Relaxed structures: P63/mmc PtSn(10-11) on Im-3m W(110)

3 cells of PtSn(10-11) on 12 of W(110), with [2-1-1-3] along [3-31]; the film is strained by +4.4% and +0.3% in the plane and −2.0% along its normal. The learned potential PET-MAD placed the film on the substrate, for up to three pairs of terminations. DFT then relaxed up to 6 Å on each side of the interface, with the rest of the substrate held and the rest of the film rigid, and the same atoms of each slab alone.

The interface (24 Pt, 24 Sn and 72 W atoms), relaxed in r2SCAN+rVV10:
120
Lattice="-4.5594 5.1584 0 -7.295 -10.3168 0 0 0 35.84" pbc="T T F"
W -6.382 -9.024 6.598
W -10.03 -6.445 6.598
W -7.294 -6.445 6.598
W -4.559 -6.445 6.598
W -8.206 -3.866 6.598
W -5.47 -3.866 6.598
W -2.735 -3.866 6.598
W -6.382 -1.287 6.598
W -3.647 -1.287 6.598
W -0.911 -1.287 6.598
W -4.559 1.292 6.598
W -1.823 1.292 6.598
W -7.294 -10.315 8.749
W -8.206 -7.736 8.749
W -5.47 -7.736 8.749
W -9.118 -5.157 8.749
W -6.382 -5.157 8.749
W -3.646 -5.157 8.749
W -7.294 -2.578 8.749
W -4.558 -2.578 8.749
W -1.822 -2.578 8.749
W -5.47 0.001 8.749
W -2.734 0.001 8.749
W -3.646 2.581 8.749
W -6.383 -9.027 10.977
W -10.031 -6.448 10.977
W -7.295 -6.448 10.977
W -4.559 -6.448 10.977
W -8.207 -3.869 10.977
W -5.471 -3.869 10.977
W -2.736 -3.869 10.977
W -6.383 -1.29 10.977
W -3.647 -1.29 10.977
W -0.912 -1.29 10.977
W -4.559 1.29 10.977
W -1.824 1.29 10.977
W -8.209 -7.737 13.214
W -5.471 -7.737 13.217
W -11.853 -5.158 13.222
W -9.116 -5.16 13.212
W -6.381 -5.158 13.216
W -3.648 -5.159 13.207
W -7.299 -2.578 13.213
W -4.558 -2.578 13.21
W -1.827 -2.577 13.217
W -5.469 -0.001 13.209
W -2.731 -0.001 13.213
W -3.648 2.581 13.215
W -5.466 -3.892 15.435
W -6.387 -1.281 15.415
W -4.572 1.273 15.431
W -1.816 1.288 15.448
W -10.043 -6.458 15.45
W -7.279 -6.433 15.453
W -4.567 -6.444 15.483
W -10.941 -3.873 15.45
W -8.207 -3.865 15.452
W -3.645 -1.288 15.455
W -0.919 -1.292 15.475
W -7.294 1.279 15.451
W -8.171 -7.682 17.58
W -9.112 -5.157 17.629
W -4.602 -2.62 17.58
W -7.236 -2.544 17.573
W -3.704 2.496 17.608
W -5.466 -7.723 17.705
W -11.815 -5.129 17.667
W -6.379 -5.141 17.729
W -8.194 0.007 17.726
W -5.475 -0.021 17.661
W -2.708 0.022 17.667
W -6.414 2.527 17.685
Pt -10.168 -6.625 19.685
Pt -8.168 -3.657 19.685
Pt -4.015 -1.2 19.716
Pt -8.418 -8.886 19.839
Sn -0.967 -1.283 20.034
Pt -4.954 -6.331 20.061
Pt -5.958 0.878 20.121
Sn -7.599 -6.176 20.335
Sn -4.009 -3.795 20.272
Sn -6.669 -1.647 20.605
Sn -10.565 -3.803 20.763
Sn -3.461 1.127 20.935
Pt -6.169 -4.21 21.857
Pt -2.316 -2.35 21.987
Pt -9.753 -5.9 22.271
Sn -5.068 -6.354 23.071
Sn -5.793 0.61 23.12
Sn -8.949 -8.161 23.281
Pt -6.956 -1.889 23.342
Pt -3.108 -0.153 23.36
Pt -6.35 -8.826 23.458
Sn -4.944 4.133 23.509
Sn -8.175 -4.313 23.639
Sn -4.405 -2.714 23.561
Pt -7.29 -6.666 24.849
Pt -7.898 0.212 24.849
Pt -3.946 1.932 24.849
Sn -6.329 -8.921 26.128
Sn -6.937 -2.043 26.128
Sn -2.986 -0.323 26.128
Pt -8.213 -4.518 26.28
Pt -4.261 -2.798 26.28
Pt -4.869 4.08 26.28
Sn -9.485 -7.009 26.486
Sn -5.534 -5.289 26.486
Sn -6.142 1.589 26.486
Pt -9.106 -2.46 27.849
Pt -5.155 -0.741 27.849
Pt -1.203 0.979 27.849
Sn -8.147 -4.712 29.026
Sn -4.196 -2.993 29.026
Sn -4.803 3.885 29.026
Pt -9.489 -7.031 29.125
Pt -5.537 -5.312 29.125
Pt -6.145 1.566 29.125
Sn -6.835 -7.744 29.301
Sn -7.442 -0.866 29.301
Sn -3.491 0.853 29.301

The strained slab of P63/mmc PtSn(10-11) alone (24 Pt and 24 Sn atoms), relaxed in r2SCAN+rVV10:
48
Lattice="-4.5594 5.1584 0 -7.295 -10.3168 0 0 0 24" pbc="T T F"
Sn -1.851 -2.132 6.852
Pt -4.458 -1.525 7.363
Sn -7.577 -5.785 8.007
Sn -3.975 -3.908 8.197
Sn -11.365 -4.494 8.279
Pt -5.931 0.659 8.313
Sn -6.915 -1.854 8.391
Pt -4.312 3.073 8.432
Pt -8.826 -8.028 8.535
Pt -5.01 -6.287 8.48
Sn -3.259 0.347 8.679
Pt -8.88 -3.667 8.834
Pt -2.206 -2.322 9.812
Pt -6.09 -4.13 9.854
Pt -9.863 -5.948 10.038
Sn -5.761 0.565 11.018
Sn -5.099 -6.394 11.112
Sn -8.993 -8.201 11.165
Pt -6.92 -1.919 11.245
Pt -6.364 -8.874 11.282
Pt -3.052 -0.244 11.32
Sn -4.309 -2.738 11.422
Sn -4.916 4.083 11.372
Sn -8.241 -4.377 11.491
Pt -7.317 -6.71 12.726
Pt -7.925 0.168 12.726
Pt -3.974 1.887 12.726
Sn -6.357 -8.965 14.004
Sn -6.965 -2.087 14.004
Sn -3.013 -0.368 14.004
Pt -8.241 -4.562 14.156
Pt -4.289 -2.843 14.156
Pt -4.897 4.035 14.156
Sn -9.513 -7.053 14.362
Sn -5.561 -5.334 14.362
Sn -6.169 1.544 14.362
Pt -9.134 -2.505 15.725
Pt -5.182 -0.785 15.725
Pt -1.231 0.934 15.725
Sn -8.175 -4.756 16.902
Sn -4.223 -3.037 16.902
Sn -4.831 3.841 16.902
Pt -9.516 -7.076 17.001
Pt -5.565 -5.356 17.001
Pt -6.173 1.522 17.001
Sn -6.862 -7.789 17.178
Sn -7.47 -0.911 17.178
Sn -3.519 0.809 17.178

The interface (24 Pt, 24 Sn and 72 W atoms), relaxed in r2SCAN+rVV10:
120
Lattice="-4.5594 5.1584 0 -7.295 -10.3168 0 0 0 38.4" pbc="T T F"
W -6.382 -9.024 7.575
W -10.03 -6.445 7.575
W -7.294 -6.445 7.575
W -4.559 -6.445 7.575
W -8.206 -3.866 7.575
W -5.47 -3.866 7.575
W -2.735 -3.866 7.575
W -6.382 -1.287 7.575
W -3.647 -1.287 7.575
W -0.911 -1.287 7.575
W -4.559 1.292 7.575
W -1.823 1.292 7.575
W -7.294 -10.315 9.726
W -8.206 -7.736 9.726
W -5.47 -7.736 9.726
W -9.118 -5.157 9.726
W -6.382 -5.157 9.726
W -3.646 -5.157 9.726
W -7.294 -2.578 9.726
W -4.558 -2.578 9.726
W -1.822 -2.578 9.726
W -5.47 0.001 9.726
W -2.734 0.001 9.726
W -3.646 2.581 9.726
W -6.383 -9.027 11.954
W -10.031 -6.448 11.954
W -7.295 -6.448 11.954
W -4.559 -6.448 11.954
W -8.207 -3.869 11.954
W -5.471 -3.869 11.954
W -2.736 -3.869 11.954
W -6.383 -1.29 11.954
W -3.647 -1.29 11.954
W -0.912 -1.29 11.954
W -4.559 1.29 11.954
W -1.824 1.29 11.954
W -8.202 -7.739 14.186
W -9.118 -5.161 14.189
W -6.384 -5.156 14.191
W -3.649 -5.149 14.194
W -10.027 -2.576 14.19
W -7.293 -2.578 14.187
W -4.56 -2.578 14.194
W -1.827 -2.577 14.196
W -5.474 0.006 14.199
W -2.74 0.001 14.191
W -3.65 2.581 14.193
W -4.558 5.155 14.19
W -10.034 -6.462 16.427
W -7.287 -6.451 16.423
W -10.931 -3.867 16.42
W -8.219 -3.881 16.411
W -5.467 -3.867 16.43
W -9.109 -1.283 16.413
W -6.4 -1.275 16.415
W -3.651 -1.291 16.421
W -4.582 1.305 16.441
W -1.819 1.305 16.394
W -5.467 3.864 16.435
W -2.741 -3.863 16.469
W -2.766 0.054 18.527
W -8.187 -7.778 18.61
W -5.457 -7.697 18.614
W -9.109 -5.174 18.619
W -6.383 -5.188 18.606
W -7.323 -2.575 18.563
W -4.589 -2.543 18.607
W -5.467 0.019 18.646
W -4.565 5.146 18.592
W -3.657 -5.12 18.727
W -1.836 -2.551 18.735
W -3.631 2.575 18.688
Pt -7.825 -4.455 20.889
Sn -10.654 -3.899 20.944
Pt -3.681 -3.184 21.019
Sn -6.398 -2.042 21.02
Pt -4.458 3.818 20.997
Sn -2.578 -0.646 21.109
Sn -9.093 -7.007 21.167
Sn -5.254 -5.425 21.191
Sn -5.569 1.341 21.201
Pt -8.842 -2.466 22.491
Pt -0.867 0.91 22.58
Pt -4.751 -0.868 22.675
Sn -7.829 -4.75 23.663
Sn -4.45 3.803 23.743
Sn -3.818 -3.129 23.777
Pt -9.073 -7.221 23.916
Pt -5.187 -5.517 23.951
Pt -5.73 1.345 23.951
Sn -6.413 -7.985 24.162
Sn -7.065 -1.151 24.155
Sn -3.041 0.612 24.188
Pt -9.99 -5.113 25.389
Pt -6.045 -3.406 25.41
Pt -2.079 -1.707 25.433
Sn -9.022 -7.389 26.688
Sn -5.071 -5.669 26.688
Sn -5.679 1.209 26.688
Pt -6.348 -8.145 26.855
Pt -6.956 -1.267 26.855
Pt -3.004 0.452 26.855
Sn -8.236 -3.736 27.036
Sn -4.285 -2.017 27.036
Sn -0.334 -0.297 27.036
Pt -7.275 -6.001 28.285
Pt -3.324 -4.282 28.285
Pt -3.931 2.596 28.285
Sn -6.299 -8.29 29.577
Sn -6.907 -1.412 29.577
Sn -2.955 0.307 29.577
Pt -8.189 -3.866 29.712
Pt -4.237 -2.146 29.712
Pt -4.845 4.731 29.712
Sn -9.505 -6.252 30.02
Sn -5.554 -4.532 30.02
Sn -6.162 2.346 30.02
Pt -8.562 -8.485 30.857
Pt -9.17 -1.607 30.857
Pt -5.219 0.113 30.857

The strained slab of P63/mmc PtSn(10-11) alone (24 Pt and 24 Sn atoms), relaxed in r2SCAN+rVV10:
48
Lattice="-4.5594 5.1584 0 -7.295 -10.3168 0 0 0 23.04" pbc="T T F"
Sn -10.473 -4.036 6.509
Sn -6.522 -2.315 6.508
Sn -2.571 -0.596 6.509
Pt -7.808 -4.764 6.792
Pt -3.858 -3.045 6.791
Pt -4.466 3.833 6.792
Sn -9.149 -7.102 6.856
Sn -5.196 -5.383 6.856
Sn -5.805 1.494 6.856
Pt -8.792 -2.485 8.039
Pt -4.841 -0.766 8.039
Pt -0.889 0.955 8.039
Sn -7.816 -4.8 9.412
Sn -3.865 -3.08 9.412
Sn -4.473 3.798 9.412
Pt -9.089 -7.292 9.597
Pt -5.137 -5.572 9.597
Pt -5.745 1.306 9.597
Sn -6.416 -8.029 9.728
Sn -7.024 -1.152 9.728
Sn -3.073 0.568 9.728
Pt -10.012 -5.139 11.03
Pt -6.06 -3.419 11.03
Pt -2.109 -1.699 11.03
Sn -9.045 -7.393 12.308
Sn -5.093 -5.673 12.308
Sn -5.701 1.205 12.308
Pt -6.371 -8.149 12.476
Pt -6.979 -1.272 12.476
Pt -3.027 0.448 12.476
Sn -8.259 -3.74 12.656
Sn -4.308 -2.021 12.656
Sn -0.356 -0.301 12.656
Pt -7.298 -6.005 13.905
Pt -3.346 -4.286 13.905
Pt -3.954 2.592 13.905
Sn -6.322 -8.294 15.197
Sn -6.93 -1.416 15.197
Sn -2.978 0.303 15.197
Pt -8.211 -3.87 15.332
Pt -4.26 -2.151 15.332
Pt -0.308 -0.431 15.332
Sn -9.528 -6.256 15.64
Sn -5.576 -4.537 15.64
Sn -6.184 2.341 15.64
Pt -8.585 -8.489 16.477
Pt -9.193 -1.611 16.477
Pt -5.242 0.108 16.477
